Relaxed surfaces of TaSc4Mo4TiC10 (P-3m1)

Miller indices refer to the conventional cell with roughly a = 3.1 Å, c = 26.2 Å. A slab's termination, or an adsorbate's site, needn't be the most stable one. Unless it was free, the lattice is the bulk crystal's, which may come from another functional.

A (10-16) slab (50 C, 20 Mo, 20 Sc, 5 Ta and 5 Ti atoms), relaxed in r2SCAN:
100
Lattice="3.1118 0 0 0 30.8116 0 0 0 26.9092" pbc="T T F"
C 0 8.775 7.738
Sc 0 3.957 8.346
C 1.556 5.616 8.332
C 1.556 2.232 8.393
Mo 0 7.078 8.541
C 1.556 26.711 8.577
Sc 0 28.43 8.568
C 1.556 30.11 8.56
Mo 0 0.796 8.718
C 1.556 23.642 8.834
Ti 1.556 9.551 8.94
Sc 0 21.929 8.925
Ta 0 25.209 8.865
C 1.556 20.188 9.041
C 1.556 17.236 9.267
C 1.556 13.704 9.403
Sc 0 15.631 9.366
Mo 0 18.767 9.415
Mo 0 12.458 9.764
C 1.556 7.727 9.904
C 0 10.356 10.292
C 0 4.183 10.637
C 0 0.856 10.651
Sc 1.556 2.59 10.707
Mo 1.556 5.673 10.661
C 0 28.624 10.85
C 0 25.287 10.923
Sc 1.556 26.984 10.939
Mo 1.556 30.057 10.872
Ta 1.556 23.719 11.101
C 0 22.195 11.212
Ti 0 8.369 11.276
Sc 1.556 20.561 11.348
C 0 18.866 11.355
C 0 15.824 11.608
Mo 1.556 17.275 11.606
C 0 12.527 11.74
Sc 1.556 14.201 11.745
Mo 1.556 10.947 11.792
C 0 6.334 12.059
C 1.556 8.944 12.647
Mo 0 4.293 12.827
Sc 0 1.13 12.936
C 1.556 2.771 12.95
C 1.556 30.251 12.936
Mo 0 28.702 13.085
Sc 0 25.54 13.247
C 1.556 27.186 13.203
C 1.556 23.866 13.291
Ti 1.556 6.921 13.455
Ta 0 22.326 13.455
C 1.556 20.787 13.618
C 1.556 17.467 13.707
Sc 0 19.113 13.663
Mo 0 15.95 13.824
C 1.556 11.07 13.959
Sc 0 12.711 13.973
C 1.556 14.402 13.973
Mo 0 9.548 14.082
C 1.556 4.898 14.262
C 0 7.508 14.85
Mo 1.556 2.894 15.118
C 0 1.314 15.169
Sc 1.556 30.452 15.164
Mo 1.556 27.378 15.303
C 0 28.828 15.301
Ti 0 5.473 15.633
Sc 1.556 24.092 15.562
C 0 25.787 15.554
C 0 22.458 15.698
Ta 1.556 20.933 15.808
Mo 1.556 14.596 16.037
Sc 1.556 17.668 15.97
C 0 19.366 15.986
C 0 16.029 16.059
Mo 1.556 8.168 16.248
Sc 1.556 11.251 16.203
C 0 9.658 16.273
C 0 12.986 16.258
C 0 3.485 16.617
C 1.556 6.114 17.006
Mo 0 1.383 17.145
C 1.556 0.137 17.506
Mo 0 25.886 17.494
Sc 0 29.022 17.543
C 1.556 27.417 17.643
C 1.556 24.464 17.868
Ti 1.556 4.29 17.969
Ta 0 19.444 18.044
Sc 0 22.724 17.984
C 1.556 21.011 18.076
Mo 0 13.046 18.191
C 1.556 14.542 18.349
Sc 0 16.223 18.341
C 1.556 17.941 18.332
Mo 0 6.763 18.369
C 1.556 11.609 18.516
C 1.556 8.225 18.577
Sc 0 9.884 18.563
C 0 5.066 19.172

A (10-16) slab (50 C, 20 Mo, 20 Sc, 5 Ta and 5 Ti atoms), relaxed in r2SCAN:
100
Lattice="3.1118 0 0 0 30.8116 0 0 0 25.8306" pbc="T T F"
Sc 0 4.016 7.737
C 1.556 5.725 7.734
C 1.556 2.278 7.763
Mo 0 7.119 8.017
C 1.556 26.697 8.009
Sc 0 28.429 7.98
C 1.556 30.124 7.95
Mo 0 0.829 8.086
C 1.556 12.23 8.101
C 1.556 23.622 8.294
Ta 0 25.195 8.31
Sc 0 21.9 8.391
C 1.556 13.641 8.52
C 1.556 20.153 8.517
Ti 1.556 10.018 8.637
C 1.556 17.192 8.746
Sc 0 15.556 8.787
Mo 0 18.717 8.895
C 1.556 7.889 9.267
Mo 0 12.396 9.357
C 0 10.355 9.941
C 0 0.888 10.005
C 0 4.263 10.015
Mo 1.556 5.785 9.998
Sc 1.556 2.653 10.057
Mo 1.556 30.066 10.244
C 0 28.631 10.257
C 0 25.282 10.367
Sc 1.556 26.989 10.371
Ta 1.556 23.715 10.554
Ti 0 8.352 10.722
C 0 22.181 10.674
C 0 18.828 10.836
Sc 1.556 20.54 10.816
C 0 15.773 11.08
Mo 1.556 17.232 11.085
Sc 1.556 14.171 11.314
Mo 1.556 10.941 11.444
C 0 12.503 11.369
C 0 6.358 11.476
Mo 0 4.33 12.208
C 1.556 8.918 12.172
Sc 0 1.143 12.259
C 1.556 2.797 12.266
C 1.556 30.27 12.311
Mo 0 28.721 12.492
C 1.556 27.205 12.637
C 1.556 23.869 12.745
Sc 0 25.557 12.692
Ti 1.556 6.921 12.915
Ta 0 22.326 12.915
Sc 0 19.096 13.138
C 1.556 20.784 13.086
C 1.556 17.448 13.194
Mo 0 15.932 13.339
C 1.556 14.383 13.52
Mo 0 9.511 13.622
C 1.556 11.044 13.564
Sc 0 12.698 13.571
C 1.556 4.923 13.659
Mo 1.556 2.9 14.387
C 0 7.483 14.355
C 0 1.338 14.461
Sc 1.556 30.482 14.516
Mo 1.556 27.421 14.745
C 0 28.88 14.751
Sc 1.556 24.113 15.015
C 0 25.824 14.995
Ti 0 5.489 15.109
C 0 22.472 15.156
Ta 1.556 20.938 15.277
Sc 1.556 17.663 15.46
C 0 19.371 15.464
Mo 1.556 14.587 15.586
C 0 16.022 15.573
Mo 1.556 8.056 15.832
C 0 9.578 15.816
Sc 1.556 11.188 15.773
C 0 12.953 15.825
C 0 3.486 15.89
Mo 0 1.445 16.473
C 1.556 5.952 16.564
Mo 0 25.936 16.936
Sc 0 29.097 17.043
C 1.556 27.461 17.085
Ti 1.556 3.824 17.193
C 1.556 0.2 17.311
C 1.556 24.5 17.313
Sc 0 22.753 17.439
Ta 0 19.457 17.52
C 1.556 21.031 17.536
C 1.556 1.611 17.73
Mo 0 13.012 17.745
Mo 0 6.722 17.814
C 1.556 17.956 17.822
C 1.556 14.529 17.881
Sc 0 16.224 17.85
C 1.556 8.116 18.096
Sc 0 9.825 18.094
C 1.556 11.564 18.067

A (10-17) slab (50 C, 20 Mo, 20 Sc, 5 Ta and 5 Ti atoms), relaxed in r2SCAN with the first 32 atoms held:
100
Lattice="3.1118 0 0 1.5559 32.3074 0 0 0 25.1113" pbc="T T F"
C 1.556 22.891 10.725
Ta 3.112 24.44 10.732
C 1.556 25.988 10.739
Sc 3.112 27.663 10.837
C 3.112 0.064 10.904
C 1.556 29.333 10.932
Mo 3.112 30.855 10.92
Sc 1.556 1.754 11.013
C 3.112 3.411 11.098
Mo 1.556 4.923 11.079
C 3.112 9.557 11.092
Ti 3.112 7.499 11.826
C 3.112 5.442 12.559
Mo 1.556 10.076 12.572
C 3.112 11.588 12.553
Sc 1.556 13.245 12.639
C 3.112 14.935 12.748
Mo 1.556 16.451 12.731
C 3.112 17.973 12.719
Sc 1.556 19.643 12.814
C 3.112 21.318 12.912
Ta 1.556 22.866 12.919
C 3.112 24.415 12.927
Sc 1.556 26.09 13.025
C 3.112 27.76 13.12
Mo 1.556 29.282 13.108
C 3.112 30.797 13.091
Sc 3.112 0.18 13.2
C 1.556 1.837 13.286
Mo 3.112 3.349 13.267
C 1.556 7.983 13.28
Ti 1.556 5.926 14.013
Ti 3.112 10.314 7.76
C 3.112 14.54 8.161
C 3.112 8.434 8.282
Sc 1.556 16.469 8.267
C 3.112 18.102 8.299
C 3.112 21.084 8.342
Mo 1.556 13.234 8.403
Sc 1.556 22.828 8.404
C 3.112 24.541 8.47
C 3.112 27.605 8.486
Mo 1.556 19.62 8.575
Ta 1.556 26.086 8.647
Sc 1.556 29.301 8.633
C 1.556 1.617 8.696
C 3.112 30.997 8.716
Sc 3.112 3.333 8.784
C 1.556 5.021 8.799
Mo 3.112 0.171 8.927
C 1.556 11.023 8.863
Mo 3.112 6.463 9.04
Ti 1.556 8.954 9.725
C 1.556 6.981 10.431
Mo 3.112 11.575 10.383
C 1.556 13.162 10.388
Sc 3.112 14.864 10.509
C 1.556 16.491 10.507
C 1.556 19.56 10.512
Mo 3.112 17.945 10.622
Sc 3.112 21.26 10.662
Mo 3.112 8.567 14.697
C 1.556 3.896 14.767
C 1.556 10.038 14.782
Sc 3.112 11.632 14.799
Mo 3.112 14.96 14.846
C 1.556 13.344 14.95
C 1.556 16.384 14.968
Sc 3.112 18.021 15.001
Ta 3.112 21.281 15.126
C 1.556 19.707 15.165
C 1.556 22.807 15.171
Sc 3.112 24.451 15.192
Mo 3.112 27.76 15.221
C 1.556 26.147 15.337
C 1.556 29.206 15.343
Sc 3.112 30.816 15.32
C 3.112 0.176 15.418
C 3.112 6.465 15.364
Mo 1.556 1.885 15.492
Ti 3.112 4.427 16.3
C 3.112 2.305 16.798
Mo 1.556 6.966 16.757
Mo 1.556 13.267 16.889
C 3.112 8.451 17.025
Sc 1.556 10.1 17.088
C 3.112 11.827 17.136
C 3.112 14.746 17.143
Ta 1.556 19.618 17.225
Mo 3.112 0.193 17.324
Sc 1.556 16.407 17.261
Mo 1.556 26.092 17.276
C 3.112 18.106 17.39
C 3.112 21.173 17.398
C 1.556 5.279 17.542
Sc 1.556 22.88 17.468
C 3.112 24.643 17.517
C 3.112 27.624 17.557
Sc 1.556 29.239 17.583
C 3.112 31.234 17.649

A (10-13) slab (40 C, 16 Mo, 16 Sc, 4 Ta and 4 Ti atoms), relaxed in r2SCAN with the first 33 atoms held:
80
Lattice="3.1118 0 0 1.5559 27.4459 0 0 0 27.5488" pbc="T T F"
C 1.556 23.595 11.686
Mo 3.112 2.965 11.907
C 3.112 15.052 11.873
Sc 3.112 21.975 12.127
C 1.556 1.527 12.404
Mo 1.556 13.625 12.373
Ti 3.112 10.945 12.487
Mo 1.556 8.264 12.601
C 1.556 20.362 12.57
Sc 1.556 27.36 12.847
C 3.112 6.837 13.101
Mo 3.112 18.924 13.066
C 3.112 25.74 13.287
Sc 1.556 5.24 13.548
C 1.556 17.492 13.565
C 1.556 11.867 13.711
C 3.112 9.228 13.838
Ta 1.556 24.271 13.774
C 3.112 3.603 13.984
Sc 3.112 15.856 14.001
C 3.112 22.801 14.261
C 1.556 14.258 14.448
Mo 1.556 2.172 14.483
Sc 1.556 21.182 14.702
Mo 3.112 12.831 14.948
C 3.112 0.733 14.979
Ti 1.556 10.151 15.062
C 3.112 19.569 15.145
Mo 3.112 7.471 15.176
Sc 3.112 26.566 15.422
Mo 1.556 18.13 15.642
C 1.556 6.044 15.676
C 1.556 24.947 15.863
Mo 1.556 9.822 7.811
C 3.112 8.388 7.924
C 3.112 27.09 8.083
Sc 1.556 6.789 8.354
Ta 1.556 25.855 8.657
C 3.112 5.19 8.829
C 3.112 10.87 8.792
C 3.112 24.345 9.038
Mo 1.556 3.91 9.51
Sc 1.556 22.754 9.511
C 3.112 2.473 9.807
C 3.112 21.11 9.979
Sc 1.556 0.779 10.103
Mo 3.112 9.052 10.057
Ti 1.556 11.682 10.081
C 1.556 7.624 10.502
C 1.556 26.538 10.629
Mo 1.556 19.791 10.668
C 3.112 18.32 10.903
Sc 3.112 6.101 10.993
C 3.112 12.672 11.165
Ta 3.112 25.065 11.22
C 1.556 10.017 11.292
C 1.556 4.449 11.389
Sc 1.556 16.711 11.426
Sc 3.112 4.413 16.115
C 3.112 16.663 16.175
C 3.112 11.086 16.257
Ta 3.112 23.357 16.287
C 1.556 8.433 16.384
Sc 1.556 15.014 16.561
C 1.556 2.767 16.673
Mo 3.112 1.377 16.844
C 1.556 22.014 16.91
C 3.112 13.488 17.048
Sc 3.112 20.32 17.314
Ti 3.112 9.425 17.47
Mo 1.556 12.06 17.491
C 3.112 27.403 17.597
C 1.556 18.721 17.794
Mo 3.112 17.232 18.047
Sc 1.556 25.968 17.969
C 1.556 15.945 18.725
C 1.556 10.241 18.758
Sc 3.112 14.331 19.19
C 1.556 12.728 19.624
Mo 3.112 11.294 19.739
